Relaxed structures from a DFT study of MeOH adsorbed on Si(111), with one H on each top Si atom

They can include metastable forms and reference structures, such as a clean host or a free molecule. Learned potentials proposed many of the starting structures, and made any amorphous part.

A slab (CH22OSi54), relaxed in r2SCAN+rVV10 with the first 27 atoms held:
78
Lattice="11.531 0 0 -5.7655 9.9862 0 0 0 27" pbc="T T F"
H 1.922 1.11 5
H 5.766 1.11 5
H 9.609 1.11 5
H 0 4.438 5
H 3.844 4.438 5
H 7.687 4.438 5
H -1.922 7.767 5
H 1.922 7.767 5
H 5.766 7.767 5
Si 1.922 1.11 6.496
Si 5.766 1.11 6.496
Si 9.609 1.11 6.496
Si 0 4.438 6.496
Si 3.844 4.438 6.496
Si 7.687 4.438 6.496
Si -1.922 7.767 6.496
Si 1.922 7.767 6.496
Si 5.766 7.767 6.496
Si 0 0 7.28
Si 3.844 0 7.28
Si 7.687 0 7.28
Si -1.922 3.329 7.28
Si 1.922 3.329 7.28
Si 5.766 3.329 7.28
Si -3.844 6.657 7.28
Si 0 6.657 7.28
Si 3.844 6.657 7.28
Si 0 0 9.629
Si 3.845 0.002 9.63
Si 7.687 0 9.629
Si -1.921 3.327 9.629
Si 1.924 3.329 9.633
Si 5.764 3.327 9.63
Si -3.844 6.659 9.622
Si 0.004 6.657 9.63
Si 3.842 6.656 9.63
Si 0.002 2.219 10.417
Si 3.844 2.219 10.428
Si 7.687 2.218 10.416
Si -1.923 5.549 10.404
Si 1.923 5.545 10.43
Si 5.768 5.548 10.405
Si -3.842 8.876 10.41
Si 0 8.876 10.416
Si 3.844 8.876 10.416
Si -1.929 5.552 12.75
Si 0.003 2.213 12.77
Si 3.843 2.22 12.785
Si 7.686 2.218 12.767
Si 1.929 5.545 12.79
Si 5.766 5.548 12.75
Si -3.844 8.876 12.758
Si 0 8.877 12.767
Si 3.846 8.875 12.768
Si 1.924 1.1 13.539
Si 5.767 1.107 13.536
Si 9.609 1.109 13.528
Si -0.013 4.44 13.512
Si 3.861 4.44 13.542
Si 7.686 4.44 13.52
Si -1.923 7.766 13.523
Si 1.922 7.77 13.533
Si 5.77 7.763 13.522
H 1.912 1.057 15.03
H 5.777 1.102 15.031
H 9.611 1.11 15.025
H 7.689 4.449 15.016
H -0.081 4.458 15.009
H 3.924 4.467 15.029
H -1.926 7.758 15.018
H 1.923 7.785 15.029
H 5.773 7.757 15.018
H 1.075 3.181 16.152
H 1.816 5.402 16.386
O 1.964 3.315 16.494
C 2.009 4.597 17.105
H 3.016 4.722 17.499
H 1.296 4.681 17.931

A slab (CH22OSi54), relaxed in r2SCAN+rVV10 with the first 27 atoms held:
78
Lattice="11.531 0 0 -5.7655 9.9862 0 0 0 27" pbc="T T F"
H 1.922 1.11 5
H 5.766 1.11 5
H 9.609 1.11 5
H 0 4.438 5
H 3.844 4.438 5
H 7.687 4.438 5
H -1.922 7.767 5
H 1.922 7.767 5
H 5.766 7.767 5
Si 1.922 1.11 6.496
Si 5.766 1.11 6.496
Si 9.609 1.11 6.496
Si 0 4.438 6.496
Si 3.844 4.438 6.496
Si 7.687 4.438 6.496
Si -1.922 7.767 6.496
Si 1.922 7.767 6.496
Si 5.766 7.767 6.496
Si 0 0 7.28
Si 3.844 0 7.28
Si 7.687 0 7.28
Si -1.922 3.329 7.28
Si 1.922 3.329 7.28
Si 5.766 3.329 7.28
Si -3.844 6.657 7.28
Si 0 6.657 7.28
Si 3.844 6.657 7.28
Si 3.844 0.001 9.622
Si -1.922 3.328 9.629
Si 1.921 3.329 9.629
Si 5.767 3.331 9.63
Si 0.001 6.655 9.629
Si 3.846 6.657 9.633
Si 7.686 6.655 9.63
Si 1.926 9.985 9.63
Si 5.763 9.985 9.63
Si 0 2.218 10.416
Si 3.845 2.218 10.409
Si 7.688 2.218 10.417
Si -1.922 5.547 10.416
Si 1.924 5.547 10.418
Si 5.766 5.548 10.429
Si -3.841 8.877 10.404
Si -0.001 8.877 10.404
Si 3.845 8.873 10.43
Si -3.842 8.877 12.748
Si -0.006 8.879 12.749
Si 0.002 2.216 12.769
Si 3.844 2.219 12.756
Si 7.688 2.219 12.768
Si -1.923 5.547 12.767
Si 1.925 5.542 12.772
Si 5.766 5.548 12.786
Si 3.85 8.872 12.79
Si 1.927 1.105 13.52
Si 5.764 1.107 13.521
Si 9.61 1.11 13.535
Si -0.001 4.436 13.527
Si 3.846 4.428 13.539
Si 7.69 4.436 13.536
Si -1.923 7.769 13.518
Si 1.909 7.768 13.516
Si 5.784 7.769 13.541
H 1.932 1.1 15.017
H 5.76 1.1 15.017
H 9.611 1.123 15.031
H -0.001 4.437 15.025
H 3.835 4.379 15.031
H 7.7 4.431 15.031
H -1.921 7.778 15.014
H 1.841 7.788 15.012
H 5.851 7.801 15.028
H 2.99 6.444 16.25
O 3.901 6.645 16.48
H 3.567 8.713 16.518
C 3.919 7.895 17.157
H 4.956 8.09 17.427
H 3.317 7.873 18.071

A slab (CH22OSi54), relaxed in r2SCAN+rVV10 with the first 27 atoms held:
78
Lattice="11.531 0 0 -5.7655 9.9862 0 0 0 27" pbc="T T F"
H 1.922 1.11 5
H 5.766 1.11 5
H 9.609 1.11 5
H 0 4.438 5
H 3.844 4.438 5
H 7.687 4.438 5
H -1.922 7.767 5
H 1.922 7.767 5
H 5.766 7.767 5
Si 1.922 1.11 6.496
Si 5.766 1.11 6.496
Si 9.609 1.11 6.496
Si 0 4.438 6.496
Si 3.844 4.438 6.496
Si 7.687 4.438 6.496
Si -1.922 7.767 6.496
Si 1.922 7.767 6.496
Si 5.766 7.767 6.496
Si 0 0 7.28
Si 3.844 0 7.28
Si 7.687 0 7.28
Si -1.922 3.329 7.28
Si 1.922 3.329 7.28
Si 5.766 3.329 7.28
Si -3.844 6.657 7.28
Si 0 6.657 7.28
Si 3.844 6.657 7.28
Si 0 0.002 9.63
Si 3.845 0.002 9.629
Si 7.688 0 9.629
Si -1.919 3.326 9.63
Si 1.923 3.327 9.632
Si 5.764 3.327 9.63
Si 0.002 6.658 9.629
Si 3.844 6.658 9.629
Si 7.686 6.657 9.623
Si 0.003 2.219 10.429
Si 3.844 2.219 10.428
Si 7.688 2.219 10.416
Si -1.923 5.548 10.404
Si 1.923 5.546 10.417
Si 5.767 5.547 10.411
Si -3.843 8.874 10.405
Si 0.001 8.877 10.416
Si 3.844 8.877 10.416
Si -3.844 8.876 12.75
Si 0.006 2.214 12.789
Si 3.843 2.219 12.784
Si 7.687 2.219 12.767
Si 1.929 5.548 12.77
Si 5.765 5.548 12.759
Si -1.929 5.553 12.75
Si 0 8.878 12.767
Si 3.846 8.876 12.768
Si 1.929 1.094 13.541
Si 5.768 1.109 13.536
Si 9.607 1.108 13.533
Si -0.008 4.449 13.512
Si 3.852 4.441 13.539
Si 7.687 4.44 13.523
Si -1.925 7.768 13.52
Si 1.923 7.768 13.528
Si 5.771 7.766 13.523
H 1.937 1.027 15.029
H 5.777 1.104 15.031
H 9.595 1.101 15.029
H 7.694 4.446 15.019
H -0.056 4.498 15.008
H 3.881 4.471 15.03
H -1.931 7.761 15.016
H 1.923 7.765 15.025
H 5.778 7.767 15.018
H 1.631 4.133 16.154
H 0.077 2.391 16.384
O 1.961 3.3 16.504
C 0.87 2.619 17.107
H 1.261 1.68 17.496
H 0.44 3.189 17.937

A slab (CH22OSi54), relaxed in r2SCAN+rVV10 with the first 27 atoms held:
78
Lattice="11.531 0 0 -5.7655 9.9862 0 0 0 27" pbc="T T F"
H 1.922 1.11 5
H 5.766 1.11 5
H 9.609 1.11 5
H 0 4.438 5
H 3.844 4.438 5
H 7.687 4.438 5
H -1.922 7.767 5
H 1.922 7.767 5
H 5.766 7.767 5
Si 1.922 1.11 6.496
Si 5.766 1.11 6.496
Si 9.609 1.11 6.496
Si 0 4.438 6.496
Si 3.844 4.438 6.496
Si 7.687 4.438 6.496
Si -1.922 7.767 6.496
Si 1.922 7.767 6.496
Si 5.766 7.767 6.496
Si 0 0 7.28
Si 3.844 0 7.28
Si 7.687 0 7.28
Si -1.922 3.329 7.28
Si 1.922 3.329 7.28
Si 5.766 3.329 7.28
Si -3.844 6.657 7.28
Si 0 6.657 7.28
Si 3.844 6.657 7.28
Si 0 0 9.628
Si 3.845 0 9.629
Si -1.921 3.332 9.631
Si 1.922 3.329 9.628
Si 5.765 3.328 9.628
Si -3.84 6.656 9.631
Si -0.003 6.656 9.631
Si 3.842 6.659 9.626
Si 1.921 9.985 9.629
Si 0.001 2.218 10.413
Si 3.844 2.218 10.416
Si 7.689 2.218 10.414
Si -1.921 5.547 10.435
Si 1.923 5.548 10.412
Si 5.765 5.549 10.407
Si -3.844 8.876 10.412
Si 0 8.875 10.417
Si 3.845 8.877 10.416
Si 0.004 2.221 12.763
Si 3.845 2.218 12.767
Si 7.688 2.213 12.765
Si -1.914 5.549 12.797
Si 1.923 5.548 12.76
Si 5.76 5.551 12.754
Si -3.841 8.877 12.761
Si 0.001 8.875 12.769
Si 3.843 8.875 12.768
Si 1.922 1.107 13.527
Si 5.766 1.107 13.53
Si 9.614 1.109 13.527
Si 0.015 4.433 13.54
Si 3.844 4.439 13.524
Si 7.677 4.436 13.513
Si -1.922 7.775 13.54
Si 1.923 7.764 13.531
Si 5.769 7.767 13.523
H 1.92 1.106 15.022
H 5.769 1.111 15.025
H 9.612 1.107 15.023
H 0.06 4.419 15.029
H 3.849 4.444 15.02
H 7.618 4.422 15.011
H -1.93 7.807 15.033
H 1.924 7.761 15.027
H 5.775 7.758 15.02
H -2.747 5.679 16.206
H -1.971 3.475 16.374
O -1.897 5.552 16.637
C -1.867 4.233 17.16
H -0.894 4.104 17.633
H 8.885 4.072 17.912
